Relaxed point defects in BaCaSrIn6O12 (P-6)

Each is one defect in a periodic cell, named by the atoms that it adds and removes. Nearby atoms may have rearranged, and its site needn't be the most stable one. Unless it was free, the lattice is the bulk crystal's, which may come from another functional.

Ba in place of one O atom (Ba4Ca3In18O35Sr3, charge -4), loosely relaxed in r2SCAN:
63
Lattice="0 0 9.8428 9.9605 0 0 4.9802 8.626 0" pbc="T T T"
In 3.28 5.212 0.008
O 12.134 7.556 0.043
In 8.286 3.015 0.095
O 6.392 4.024 0.087
O 7.693 6.345 0.105
In 8.379 8.279 0.146
Ba 14.619 8.306 0.081
O 4.954 1.183 0.174
O 10.158 2.151 0.184
Ca 10.119 6.036 0.249
In 6.375 0.107 1.632
O 2.186 0.485 1.656
O 7.799 1.663 1.714
In 11.641 3.075 1.661
O 8.764 4.483 1.715
In 6.775 5.504 1.727
O 4.687 6.11 1.711
Sr 4.888 2.97 1.77
O 11.627 5.377 1.833
O 9.623 7.499 1.829
Ba 0.105 0.109 3.239
O 12.536 7.763 3.172
O 5.328 1.14 3.311
In 8.31 3.057 3.292
O 6.386 4.049 3.344
Ca 9.959 5.724 3.344
In 13.16 5.711 3.306
O 7.248 6.813 3.325
In 8.447 8.604 3.328
O 10.413 2.812 3.358
O 3.34 3.584 3.54
O 2.101 0.94 4.65
In 6.648 0.026 4.828
O 8.156 1.62 4.844
O 8.676 4.507 4.93
O 11.629 5.318 4.931
In 6.726 5.556 4.913
O 4.664 6.187 4.867
O 9.704 7.598 4.855
Sr 5.012 2.846 5.031
In 1.804 3.107 5.006
Ca 9.651 6.004 6.384
O 7.418 6.828 6.42
O 12.857 7.838 6.36
In 3.607 0.177 6.518
O 5.833 1.063 6.498
In 8.259 2.931 6.527
In 13.242 5.719 6.525
Ba 5.306 8.596 6.522
O 3.337 3.586 6.612
O 6.417 4.142 6.559
O 10.429 2.694 6.658
O 11.481 6.018 7.675
In 11.573 8.285 7.993
O 8.659 4.515 8.064
O 4.738 6.319 8.06
Sr 5.442 2.756 8.195
In 6.793 5.793 8.168
O 7.792 1.656 8.281
In 10.729 4.091 8.278
O 9.553 7.607 8.27
O 6.699 8.415 8.585
Ba 2.56 2.07 8.748

Ba in place of one O atom (Ba4Ca3In18O35Sr3, charge +3, atomic moments summing to 0.7 μB), loosely relaxed in r2SCAN:
63
Lattice="0 0 9.8428 9.9605 0 0 4.9802 8.626 0" pbc="T T T"
O 3.224 3.433 0.035
O 10.276 2.746 0.073
O 7.153 6.828 0.114
O 6.548 4.078 0.156
O 2.353 0.869 1.639
O 8.014 1.561 1.64
Sr 5.014 2.733 1.64
In 1.778 2.985 1.641
Ba 8.828 4.924 1.638
O 11.521 5.186 1.642
In 6.098 5.732 1.636
O 4.253 6.552 1.641
O 9.609 7.422 1.639
In 11.507 8.564 1.641
O 6.547 4.084 3.119
O 10.279 2.744 3.213
O 3.225 3.434 3.245
O 7.15 6.83 3.162
Ba 0.053 0.008 3.311
O 5.398 1.041 3.313
In 13.178 5.582 3.319
In 8.457 8.583 3.283
O 12.285 7.553 3.372
In 8.164 2.725 3.513
Ca 10.391 6.143 3.614
O 8.736 4.55 4.82
O 2.274 0.862 4.869
Sr 4.978 2.959 4.919
In 11.672 2.987 4.913
In 6.849 5.622 4.912
O 4.664 5.98 4.881
In 6.457 0.039 5.007
O 11.739 5.155 4.997
O 9.524 7.563 5.005
O 8.112 1.422 5.067
In 3.433 0.039 6.562
O 5.351 1.142 6.562
O 10.384 2.635 6.563
In 8.347 3.069 6.561
O 3.232 3.361 6.562
O 6.489 4.084 6.561
In 3.258 5.568 6.563
Ca 9.961 5.76 6.56
O 7.134 6.921 6.56
O 12.385 7.555 6.562
Ba 4.97 8.537 6.569
In 6.457 0.039 8.117
O 8.113 1.422 8.057
O 11.74 5.153 8.127
O 9.524 7.563 8.115
Sr 4.979 2.957 8.203
In 11.671 2.987 8.215
In 6.848 5.621 8.208
O 4.663 5.979 8.244
O 2.275 0.862 8.255
O 8.736 4.549 8.302
Ca 10.393 6.144 9.505
In 8.162 2.722 9.612
Ba 0.051 0.005 9.8
O 5.399 1.04 9.812
In 13.178 5.581 9.808
O 12.286 7.553 9.751
In 8.458 8.583 9.839

Ba in place of one In atom (Ba4Ca3In17O36Sr3, charge -1), loosely relaxed in r2SCAN:
63
Lattice="0 0 9.8428 9.9605 0 0 4.9802 8.626 0" pbc="T T T"
O 2.479 0.936 1.628
In 11.703 3.031 1.632
O 11.666 5.221 1.623
In 6.704 5.659 1.649
O 9.614 7.496 1.617
Sr 4.917 2.881 1.656
O 4.549 6.265 1.696
In 11.495 8.553 1.682
O 8.641 4.665 1.772
O 8.141 1.31 1.982
O 5.35 1.065 3.276
O 10.396 2.657 3.276
In 8.289 3.07 3.301
O 3.225 3.448 3.28
O 6.344 4.101 3.264
In 13.143 5.607 3.288
Ca 9.997 5.787 3.287
O 7.061 6.967 3.293
In 8.467 8.576 3.28
Ba 14.875 8.607 3.328
O 12.317 7.542 3.357
In 6.449 0.03 4.919
O 2.402 0.92 4.918
O 7.953 1.641 4.919
Sr 4.994 2.881 4.919
In 1.738 2.998 4.919
O 8.657 4.576 4.919
O 11.64 5.158 4.918
In 6.742 5.615 4.919
O 4.578 6.056 4.92
O 9.553 7.491 4.919
In 8.29 3.07 6.536
In 13.142 5.607 6.549
O 7.063 6.966 6.545
O 12.315 7.541 6.482
Ba 14.875 8.604 6.517
O 5.35 1.066 6.562
O 10.395 2.654 6.56
O 3.225 3.447 6.558
O 6.344 4.101 6.574
Ca 9.996 5.788 6.551
In 8.467 8.576 6.557
O 8.14 1.31 7.856
O 8.642 4.665 8.066
O 4.548 6.265 8.143
O 2.48 0.936 8.21
Sr 4.917 2.881 8.182
In 11.702 3.03 8.205
O 11.666 5.22 8.214
In 6.705 5.659 8.189
O 9.614 7.496 8.221
In 11.495 8.554 8.157
O 5.505 1.126 9.841
O 10.482 2.616 9.84
Ba 7.985 2.808 9.839
O 3.231 3.483 9.84
O 5.998 4.399 9.84
Ca 9.92 5.679 9.841
In 13.212 5.652 9.84
O 7.152 6.974 9.84
O 12.475 7.673 9.841
Ba 5.087 8.606 9.836
In 8.559 8.594 9.84

Sr in place of one O atom (Ba3Ca3In18O35Sr4, charge +2), loosely relaxed in r2SCAN:
63
Lattice="0 0 9.8428 9.9605 0 0 4.9802 8.626 0" pbc="T T T"
In 8.352 3.062 0.023
O 3.25 3.404 0.018
O 6.422 4.163 0.041
In 3.207 5.53 0.002
O 10.461 2.351 0.059
O 6.974 7.109 0.06
Sr 1.216 0.112 1.643
O 8.087 1.436 1.64
Sr 5.039 2.84 1.641
In 11.719 3.112 1.638
O 8.743 4.516 1.641
O 11.668 5.183 1.64
In 6.762 5.597 1.641
O 4.521 6.277 1.639
O 9.577 7.445 1.643
In 11.409 8.589 1.641
O 10.463 2.347 3.22
O 6.42 4.164 3.24
O 6.975 7.109 3.224
In 3.642 0.004 3.348
O 5.487 1.09 3.321
In 8.353 3.063 3.256
O 3.249 3.401 3.258
In 3.209 5.528 3.276
Ca 10.063 5.818 3.295
O 12.095 7.433 3.324
Ba 14.247 8.472 3.706
O 7.9 1.682 4.908
Sr 5.049 2.942 4.928
In 1.781 2.982 4.915
O 8.704 4.556 4.857
O 11.673 5.151 4.929
In 6.783 5.644 4.886
O 4.588 6.036 4.899
O 9.593 7.47 4.948
In 6.424 0.009 5.002
O 2.48 0.917 4.979
Ba 0.439 0.095 6.558
O 5.39 1.096 6.565
O 10.378 2.704 6.56
In 8.267 3.057 6.561
O 3.26 3.438 6.562
O 6.429 4.17 6.562
In 13.171 5.622 6.562
Ca 9.964 5.657 6.562
O 7.203 6.892 6.562
O 12.616 7.739 6.565
In 8.568 8.56 6.567
In 6.425 0.011 8.13
O 2.465 0.912 8.147
O 7.906 1.682 8.214
Sr 5.05 2.945 8.196
In 1.779 2.982 8.206
O 11.672 5.152 8.193
In 6.785 5.647 8.241
O 4.59 6.033 8.223
O 9.592 7.474 8.183
O 8.704 4.557 8.267
Ba 14.257 8.472 9.411
In 3.64 0.016 9.783
O 5.493 1.094 9.807
Ca 10.059 5.821 9.829
O 12.101 7.436 9.804

Sr in place of one O atom (Ba3Ca3In18O35Sr4, charge +4), loosely relaxed in r2SCAN:
63
Lattice="0 0 9.8428 9.9605 0 0 4.9802 8.626 0" pbc="T T T"
O 3.219 3.422 0.025
O 7.083 6.925 0.025
O 10.237 2.81 0.109
O 6.563 4.144 0.153
O 2.316 0.83 1.635
O 7.938 1.684 1.635
Sr 5.062 2.824 1.636
In 1.874 2.906 1.634
Sr 9.258 4.482 1.621
O 11.526 5.154 1.632
In 6.427 5.772 1.636
O 4.422 6.241 1.636
O 9.539 7.359 1.635
In 11.435 8.59 1.636
O 6.563 4.147 3.117
O 10.237 2.825 3.156
O 3.219 3.425 3.245
O 7.077 6.929 3.246
O 5.385 1.06 3.285
In 13.153 5.583 3.304
O 12.279 7.563 3.316
In 8.44 8.601 3.286
Ba 14.935 8.62 3.285
In 8.099 2.762 3.539
Ca 10.283 6.151 3.572
O 8.704 4.549 4.824
O 2.256 0.903 4.857
Sr 4.946 2.966 4.926
In 11.641 3.016 4.903
In 6.813 5.637 4.922
O 4.624 5.979 4.884
In 6.439 0.032 4.991
O 11.692 5.182 4.963
O 9.508 7.587 4.994
O 8.08 1.437 5.054
In 3.411 0.068 6.556
O 5.337 1.149 6.556
O 10.359 2.646 6.554
In 8.33 3.089 6.557
O 3.191 3.389 6.556
O 6.463 4.093 6.558
In 13.176 5.584 6.558
Ca 9.937 5.785 6.558
O 7.125 6.94 6.557
O 12.367 7.572 6.556
Ba 4.963 8.558 6.564
In 6.439 0.032 8.12
O 8.079 1.434 8.052
O 9.508 7.589 8.117
Sr 4.944 2.965 8.187
In 11.638 3.015 8.209
O 11.691 5.18 8.151
In 6.814 5.635 8.191
O 4.624 5.978 8.234
O 2.26 0.904 8.254
O 8.705 4.546 8.295
Ca 10.291 6.166 9.543
In 8.092 2.751 9.572
O 5.387 1.061 9.828
In 13.153 5.581 9.811
O 12.28 7.565 9.798
Ba 4.979 8.611 9.808
In 8.44 8.603 9.827

Sr in place of one O atom (Ba3Ca3In18O35Sr4, charge -2), loosely relaxed in r2SCAN:
63
Lattice="0 0 9.8428 9.9605 0 0 4.9802 8.626 0" pbc="T T T"
O 5.442 1.034 0.026
O 10.377 2.603 0.029
O 3.234 3.34 0.039
Sr 9.302 4.065 1.502
O 2.422 0.8 1.644
O 8.246 1.092 1.576
In 1.944 2.856 1.635
O 11.521 5.06 1.609
O 9.602 7.368 1.633
In 11.513 8.477 1.642
Sr 5.207 3.01 1.663
In 6.722 5.774 1.673
O 4.48 6.472 1.651
O 5.415 1.026 3.245
O 10.332 2.724 3.22
O 3.221 3.35 3.242
Ba 9.891 0.012 3.287
O 12.235 7.413 3.337
In 8.497 8.575 3.29
In 3.5 5.559 3.354
O 6.997 7.145 3.438
O 5.515 4.62 3.519
Ca 10.303 5.974 3.473
In 7.912 2.742 3.589
O 2.508 1.013 4.949
Sr 4.905 2.806 4.938
In 11.677 3.025 4.883
O 11.773 5.146 4.912
In 6.704 5.666 4.932
O 9.582 7.525 4.936
In 11.496 8.603 4.941
O 8.674 4.642 4.965
O 4.523 6.518 5.065
O 8.182 1.347 5.151
O 12.05 7.397 6.535
Ba 5.11 8.62 6.539
O 5.432 1.074 6.558
O 10.399 2.747 6.561
In 8.326 3.148 6.646
O 3.25 3.478 6.554
O 6.374 4.076 6.584
In 13.215 5.655 6.563
Ca 10.014 5.795 6.555
O 7.195 6.914 6.581
In 8.512 8.591 6.552
O 8.218 1.26 7.982
O 4.536 6.499 8.058
In 11.499 8.573 8.141
O 2.522 1.001 8.163
Sr 4.9 2.823 8.188
In 11.683 3.016 8.236
O 8.73 4.693 8.215
O 11.784 5.142 8.199
In 6.738 5.64 8.24
O 9.587 7.549 8.164
In 7.765 2.468 9.642
Ca 10.333 6.037 9.61
O 5.522 4.623 9.653
O 7.065 7.109 9.725
In 3.498 5.55 9.783
O 12.24 7.416 9.772
Ba 4.97 8.571 9.805
In 8.509 8.594 9.832

Sr in place of one O atom (Ba3Ca3In18O35Sr4, charge +3, atomic moments summing to 0.7 μB), loosely relaxed in r2SCAN:
63
Lattice="0 0 9.8428 9.9605 0 0 4.9802 8.626 0" pbc="T T T"
O 3.23 3.428 0.028
O 7.078 6.942 0.014
O 10.244 2.801 0.11
O 6.541 4.148 0.131
O 2.307 0.831 1.638
O 7.94 1.647 1.635
Sr 5.074 2.826 1.635
In 1.883 2.907 1.636
Sr 9.263 4.463 1.617
O 11.527 5.153 1.635
In 6.421 5.783 1.635
O 4.415 6.289 1.635
O 9.542 7.353 1.635
In 11.44 8.584 1.637
O 6.538 4.152 3.138
O 10.246 2.816 3.16
O 3.231 3.429 3.241
Ba 9.951 -0.001 3.281
O 5.373 1.059 3.289
In 13.161 5.588 3.303
O 7.074 6.946 3.254
O 12.272 7.556 3.324
In 8.437 8.602 3.288
In 8.086 2.75 3.546
Ca 10.279 6.145 3.569
O 8.711 4.562 4.83
O 2.258 0.908 4.865
Sr 4.943 2.966 4.925
In 11.639 3.016 4.902
In 6.812 5.637 4.918
O 4.619 5.997 4.89
In 6.443 0.032 4.992
O 11.691 5.178 4.962
O 9.516 7.585 4.998
O 8.101 1.413 5.065
Ba 4.967 8.547 6.533
In 3.414 0.066 6.556
O 5.337 1.154 6.556
O 10.363 2.648 6.557
In 8.331 3.085 6.556
O 3.196 3.394 6.556
O 6.46 4.092 6.557
In 13.173 5.585 6.557
Ca 9.936 5.785 6.558
O 7.131 6.94 6.556
O 12.358 7.564 6.557
O 8.108 1.405 8.039
In 6.443 0.034 8.119
O 9.514 7.589 8.114
O 2.255 0.906 8.249
Sr 4.94 2.966 8.186
In 11.637 3.016 8.212
O 11.692 5.177 8.155
In 6.814 5.634 8.193
O 4.62 6.002 8.224
O 8.713 4.557 8.29
Ca 10.289 6.162 9.544
In 8.076 2.735 9.564
O 5.376 1.06 9.825
In 13.163 5.586 9.813
O 12.275 7.559 9.79
Ba 4.974 8.617 9.835
In 8.435 8.606 9.828

Sr in place of one In atom (Ba3Ca3In17O36Sr4, charge -1), loosely relaxed in r2SCAN:
63
Lattice="0 0 9.8428 9.9605 0 0 4.9802 8.626 0" pbc="T T T"
O 5.47 1.112 -0.001
Ca 9.929 5.699 -0.001
O 12.447 7.652 -0.001
O 2.446 0.922 1.634
Sr 4.951 2.884 1.648
In 1.747 3.024 1.634
O 11.656 5.215 1.631
In 6.713 5.641 1.64
O 9.604 7.494 1.624
O 8.641 4.636 1.743
O 4.553 6.217 1.677
In 11.485 8.582 1.668
O 8.105 1.386 1.869
O 5.349 1.062 3.283
O 10.388 2.659 3.279
In 8.274 3.061 3.286
O 3.224 3.449 3.28
O 6.345 4.107 3.278
In 13.141 5.613 3.286
Ca 9.979 5.769 3.284
O 7.054 6.962 3.287
O 12.351 7.575 3.336
In 8.464 8.572 3.28
Ba 14.874 8.622 3.324
In 6.449 0.013 4.92
O 2.39 0.914 4.92
O 7.971 1.619 4.92
Sr 4.985 2.878 4.92
In 1.735 3.004 4.92
O 8.652 4.566 4.92
O 11.64 5.174 4.92
In 6.736 5.616 4.92
O 4.57 6.078 4.922
O 9.554 7.482 4.92
O 12.35 7.574 6.506
Ba 14.875 8.621 6.533
O 5.349 1.062 6.558
O 10.388 2.658 6.56
In 8.275 3.061 6.555
O 3.224 3.448 6.56
O 6.345 4.106 6.562
In 13.14 5.613 6.554
Ca 9.979 5.77 6.557
O 7.056 6.962 6.553
In 8.464 8.572 6.56
O 8.102 1.387 7.971
O 8.642 4.635 8.098
O 2.448 0.923 8.205
Sr 4.951 2.884 8.193
In 1.747 3.024 8.205
O 11.656 5.214 8.208
In 6.713 5.641 8.2
O 4.553 6.215 8.164
O 9.605 7.494 8.217
In 11.485 8.582 8.174
O 10.475 2.621 9.841
Sr 8.125 2.909 9.841
O 3.242 3.478 9.842
O 6.13 4.296 9.841
In 13.183 5.644 9.841
O 7.121 6.975 9.841
Ba 5.039 8.624 9.831
In 8.533 8.591 9.841

Ca in place of one O atom (Ba3Ca4In18O35Sr3, charge +2), loosely relaxed in r2SCAN:
63
Lattice="0 0 9.8428 9.9605 0 0 4.9802 8.626 0" pbc="T T T"
O 5.342 1.042 0.001
O 3.249 3.42 0.01
In 3.265 5.6 0
Ba 14.908 8.591 0.012
O 10.316 2.748 0.105
O 2.329 0.75 1.641
O 7.901 1.665 1.636
In 2.055 2.792 1.639
Sr 5.131 2.905 1.64
Ca 9.749 4.181 1.625
O 11.652 5.159 1.637
In 6.859 5.631 1.644
O 4.614 6.115 1.637
O 9.56 7.367 1.639
In 11.422 8.594 1.639
O 10.315 2.764 3.165
O 5.34 1.042 3.276
O 3.248 3.422 3.267
In 3.265 5.602 3.276
O 7.029 6.991 3.324
O 12.289 7.56 3.3
In 8.438 8.568 3.31
Ba 14.902 8.604 3.268
O 6.273 4.116 3.405
In 8.034 2.939 3.469
Ca 10.181 6.094 3.542
O 2.308 0.945 4.892
In 11.63 3.036 4.91
O 8.678 4.588 4.874
O 11.675 5.2 4.934
In 6.712 5.641 4.934
O 4.549 6.156 4.927
In 6.458 0.03 4.959
O 8.023 1.535 4.991
Sr 4.899 2.87 4.963
O 9.538 7.557 5.001
Ba 14.909 8.602 6.542
In 3.418 0.022 6.561
O 5.341 1.09 6.561
O 10.331 2.678 6.559
In 8.267 3.104 6.558
O 3.151 3.441 6.56
O 6.381 4.11 6.562
In 13.145 5.628 6.56
Ca 9.928 5.761 6.56
O 7.085 6.957 6.562
O 12.368 7.621 6.56
O 8.027 1.526 8.117
O 9.536 7.558 8.119
In 6.457 0.03 8.158
O 2.303 0.939 8.231
Sr 4.9 2.874 8.159
In 11.63 3.033 8.207
O 11.676 5.198 8.186
In 6.719 5.637 8.189
O 4.553 6.154 8.193
O 8.682 4.582 8.253
In 8.037 2.92 9.643
Ca 10.188 6.104 9.575
O 6.286 4.11 9.724
O 7.037 6.983 9.802
O 12.288 7.56 9.819
In 8.438 8.57 9.815

Ca in place of one O atom (Ba3Ca4In18O35Sr3, charge +4), loosely relaxed in r2SCAN:
63
Lattice="0 0 9.8428 9.9605 0 0 4.9802 8.626 0" pbc="T T T"
O 3.236 3.429 0.023
O 7.064 6.947 0.008
O 10.254 2.825 0.122
O 6.546 4.165 0.133
O 2.299 0.803 1.639
O 7.931 1.731 1.638
Sr 5.098 2.85 1.638
In 1.952 2.867 1.639
Ca 9.487 4.261 1.632
O 11.492 5.116 1.637
In 6.502 5.773 1.638
O 4.449 6.199 1.64
O 9.515 7.361 1.639
In 11.415 8.594 1.64
O 6.546 4.167 3.141
O 10.253 2.832 3.151
O 5.376 1.063 3.283
O 3.236 3.43 3.253
In 13.147 5.593 3.306
O 7.06 6.949 3.267
O 12.268 7.561 3.303
In 8.439 8.599 3.295
Ba 14.917 8.613 3.298
In 8.097 2.804 3.541
Ca 10.21 6.108 3.545
O 8.696 4.554 4.838
O 2.265 0.919 4.864
Sr 4.952 2.955 4.933
In 11.648 3.025 4.911
In 6.795 5.646 4.929
O 4.61 6.005 4.891
In 6.436 0.02 4.985
O 8.064 1.454 5.043
O 11.679 5.189 4.952
O 9.51 7.577 4.989
In 3.415 0.061 6.56
O 5.335 1.138 6.56
O 10.356 2.658 6.558
In 8.319 3.089 6.559
O 3.192 3.407 6.559
O 6.45 4.103 6.56
In 13.17 5.598 6.561
Ca 9.942 5.788 6.56
O 7.116 6.952 6.559
O 12.367 7.583 6.561
Ba 4.961 8.574 6.556
In 6.436 0.02 8.137
O 8.065 1.451 8.071
O 9.51 7.579 8.13
Sr 4.951 2.954 8.187
In 11.647 3.023 8.207
O 11.68 5.188 8.168
In 6.796 5.645 8.188
O 4.61 6.009 8.233
O 2.265 0.918 8.256
O 8.698 4.552 8.283
In 8.095 2.799 9.575
Ca 10.212 6.112 9.574
O 5.377 1.063 9.838
In 13.146 5.592 9.816
O 12.267 7.561 9.82
In 8.439 8.601 9.826
Ba 14.917 8.608 9.819

Ca in place of one O atom (Ba3Ca4In18O35Sr3, charge -2), loosely relaxed in r2SCAN:
63
Lattice="0 0 9.8428 9.9605 0 0 4.9802 8.626 0" pbc="T T T"
O 6.255 4.025 0.017
O 6.758 6.881 0.068
O 8.212 1.585 1.639
In 1.555 2.673 1.636
O 8.476 4.72 1.625
O 11.764 4.868 1.631
In 6.351 5.386 1.64
O 4.397 6.077 1.643
Ca 8.245 7.215 1.587
In 11.601 8.615 1.65
Sr 4.793 2.712 1.659
O 10.276 7.053 1.663
O 6.823 6.875 3.192
Ba 9.95 0.079 3.315
O 5.771 1.204 3.324
In 8.133 3.009 3.31
O 6.263 4.027 3.27
Ca 10.052 5.496 3.308
In 13.105 5.563 3.29
O 12.584 7.647 3.344
O 10.235 2.974 3.405
In 3.472 0.447 3.544
O 3.265 3.385 3.467
O 8.541 4.635 4.92
In 6.682 5.678 4.908
O 4.55 6.04 4.925
In 11.48 8.587 4.918
O 8.063 1.609 4.999
Sr 5.036 2.911 4.985
In 11.683 3.076 4.957
O 11.634 5.278 4.957
O 9.556 7.517 4.954
O 2.126 0.944 5.149
Ba 9.902 0.121 6.557
O 5.335 1.058 6.569
O 10.313 2.918 6.552
In 8.23 3.128 6.568
O 3.223 3.476 6.56
O 6.343 4.17 6.557
In 13.154 5.648 6.555
Ca 9.923 5.775 6.561
O 7.003 6.981 6.556
O 12.414 7.657 6.573
In 8.447 8.541 6.59
O 2.089 0.956 7.972
O 8.035 1.623 8.147
Sr 5.057 2.913 8.138
In 11.675 3.091 8.148
O 8.539 4.645 8.2
O 11.642 5.278 8.159
In 6.677 5.682 8.205
O 4.541 6.03 8.187
O 9.548 7.5 8.197
In 11.452 8.58 8.227
In 3.396 0.592 9.626
O 3.275 3.359 9.643
O 10.24 3 9.708
Ba 9.899 0.087 9.784
O 5.725 1.187 9.825
In 8.143 3.041 9.829
Ca 10.077 5.513 9.809
In 13.12 5.549 9.828
O 12.555 7.626 9.792

Ca in place of one O atom (Ba3Ca4In18O35Sr3, charge +3, atomic moments summing to 0.6 μB), loosely relaxed in r2SCAN:
63
Lattice="0 0 9.8428 9.9605 0 0 4.9802 8.626 0" pbc="T T T"
O 3.242 3.424 0.013
O 10.283 2.776 0.109
O 2.319 0.775 1.639
O 7.901 1.734 1.638
In 2.006 2.826 1.639
Sr 5.104 2.866 1.64
Ca 9.635 4.207 1.626
O 11.577 5.132 1.636
In 6.668 5.702 1.642
O 4.539 6.159 1.638
O 9.543 7.368 1.639
In 11.418 8.599 1.64
O 10.282 2.791 3.162
O 5.36 1.05 3.283
O 3.243 3.427 3.263
O 6.383 4.131 3.29
In 13.19 5.598 3.291
O 7.037 6.979 3.305
O 12.287 7.565 3.297
In 8.441 8.583 3.303
Ba 14.909 8.611 3.276
In 8.067 2.87 3.519
Ca 10.196 6.106 3.544
O 8.688 4.574 4.848
O 2.286 0.931 4.879
Sr 4.928 2.913 4.947
In 11.639 3.03 4.909
O 11.678 5.196 4.939
In 6.75 5.645 4.934
O 4.577 6.087 4.915
In 6.448 0.024 4.972
O 8.048 1.488 5.025
O 9.526 7.566 4.998
In 3.418 0.042 6.561
O 5.337 1.117 6.56
O 10.345 2.674 6.557
In 8.295 3.096 6.559
O 3.17 3.424 6.56
O 6.419 4.104 6.561
In 13.156 5.613 6.562
Ca 9.936 5.773 6.56
O 7.103 6.955 6.561
O 12.365 7.599 6.56
Ba 14.917 8.587 6.57
In 6.448 0.024 8.147
O 8.047 1.485 8.087
O 9.526 7.567 8.121
O 2.288 0.929 8.243
Sr 4.927 2.916 8.174
In 11.638 3.026 8.208
O 11.677 5.193 8.18
In 6.754 5.642 8.188
O 4.58 6.08 8.209
O 8.69 4.57 8.276
In 8.067 2.858 9.599
Ca 10.202 6.114 9.573
O 5.362 1.05 9.836
O 6.393 4.127 9.836
In 13.188 5.595 9.83
O 7.047 6.971 9.819
O 12.285 7.564 9.824
In 8.442 8.584 9.82
Ba 14.915 8.598 9.819

Ca in place of one O atom (Ba3Ca4In18O35Sr3, charge -1, atomic moments summing to 0.7 μB), loosely relaxed in r2SCAN:
63
Lattice="0 0 9.8428 9.9605 0 0 4.9802 8.626 0" pbc="T T T"
O 6.271 4.004 0.015
O 6.74 6.853 0.06
O 8.149 1.601 1.641
In 1.683 2.823 1.641
O 8.494 4.727 1.63
O 11.737 4.97 1.633
In 6.342 5.365 1.643
O 4.398 6.091 1.647
Ca 8.182 7.221 1.594
In 11.606 8.613 1.647
Sr 4.876 2.691 1.652
O 10.215 7.127 1.66
O 6.806 6.846 3.207
Ba 9.946 0.061 3.303
O 5.655 1.154 3.343
O 10.297 2.885 3.337
In 8.185 3.043 3.302
O 6.278 4 3.273
Ca 10.048 5.579 3.316
In 13.113 5.58 3.296
O 12.57 7.656 3.347
O 3.228 3.371 3.385
In 3.46 0.438 3.545
O 8.571 4.613 4.907
O 11.63 5.264 4.947
In 6.692 5.653 4.915
O 4.549 6.019 4.927
O 9.542 7.526 4.934
In 11.477 8.602 4.925
O 8.061 1.612 4.969
Sr 5.008 2.92 4.977
In 11.671 3.074 4.959
O 2.144 0.957 5.153
Ba 9.923 0.104 6.56
O 5.338 1.07 6.569
O 10.307 2.895 6.557
In 8.226 3.101 6.566
O 3.207 3.48 6.56
O 6.354 4.153 6.557
In 13.145 5.648 6.556
Ca 9.915 5.773 6.564
O 7.026 6.961 6.557
O 12.411 7.655 6.569
In 8.449 8.545 6.578
O 2.124 0.968 7.965
Sr 5.023 2.931 8.144
O 8.048 1.621 8.167
In 11.664 3.086 8.155
O 8.571 4.622 8.219
O 11.635 5.267 8.172
In 6.69 5.661 8.202
O 4.543 6.005 8.183
O 9.531 7.525 8.218
In 11.461 8.598 8.211
In 3.426 0.545 9.6
O 3.236 3.356 9.731
Ba 9.913 0.083 9.796
O 5.641 1.154 9.796
O 10.298 2.903 9.783
In 8.185 3.061 9.832
Ca 10.074 5.583 9.812
In 13.13 5.576 9.824
O 12.551 7.644 9.786

Ca in place of one In atom (Ba3Ca4In17O36Sr3, charge -1), loosely relaxed in r2SCAN:
63
Lattice="0 0 9.8428 9.9605 0 0 4.9802 8.626 0" pbc="T T T"
Ba 9.964 0.054 0.005
O 5.401 1.075 -0.001
Ca 9.942 5.696 -0.001
O 12.432 7.644 -0.001
In 8.499 8.574 -0.001
O 2.405 0.91 1.638
Sr 4.984 2.883 1.636
In 11.704 3.023 1.633
O 11.656 5.214 1.639
In 6.725 5.624 1.631
O 9.594 7.484 1.633
O 8.649 4.614 1.71
O 4.56 6.168 1.662
In 11.474 8.604 1.654
O 8.059 1.474 1.757
O 5.352 1.061 3.283
O 10.384 2.655 3.281
In 8.269 3.055 3.263
O 3.226 3.444 3.279
O 6.35 4.11 3.285
In 13.143 5.616 3.283
Ca 9.966 5.756 3.28
O 7.06 6.952 3.284
O 12.389 7.608 3.314
In 8.467 8.568 3.277
Ba 14.902 8.622 3.287
In 6.457 0.002 4.921
O 2.381 0.903 4.92
O 7.982 1.61 4.92
Sr 4.986 2.875 4.92
In 1.737 3.008 4.92
O 8.655 4.557 4.921
O 11.646 5.188 4.92
In 6.737 5.612 4.92
O 4.57 6.097 4.921
O 9.565 7.479 4.92
O 12.387 7.607 6.528
Ba 14.901 8.621 6.55
O 5.352 1.061 6.558
O 10.384 2.652 6.559
In 8.269 3.055 6.578
O 3.226 3.444 6.561
O 6.35 4.11 6.556
In 13.143 5.616 6.557
Ca 9.967 5.758 6.561
O 7.06 6.953 6.556
In 8.467 8.568 6.563
O 8.06 1.473 8.082
O 8.65 4.615 8.13
O 2.406 0.909 8.203
Sr 4.984 2.882 8.204
In 1.744 3.022 8.207
O 11.657 5.214 8.201
In 6.725 5.623 8.208
O 4.56 6.17 8.179
O 9.594 7.484 8.208
In 11.473 8.603 8.187
O 10.436 2.668 9.841
Ca 8.216 2.999 9.841
O 3.243 3.468 9.842
O 6.238 4.213 9.841
In 13.168 5.639 9.842
O 7.079 6.974 9.841
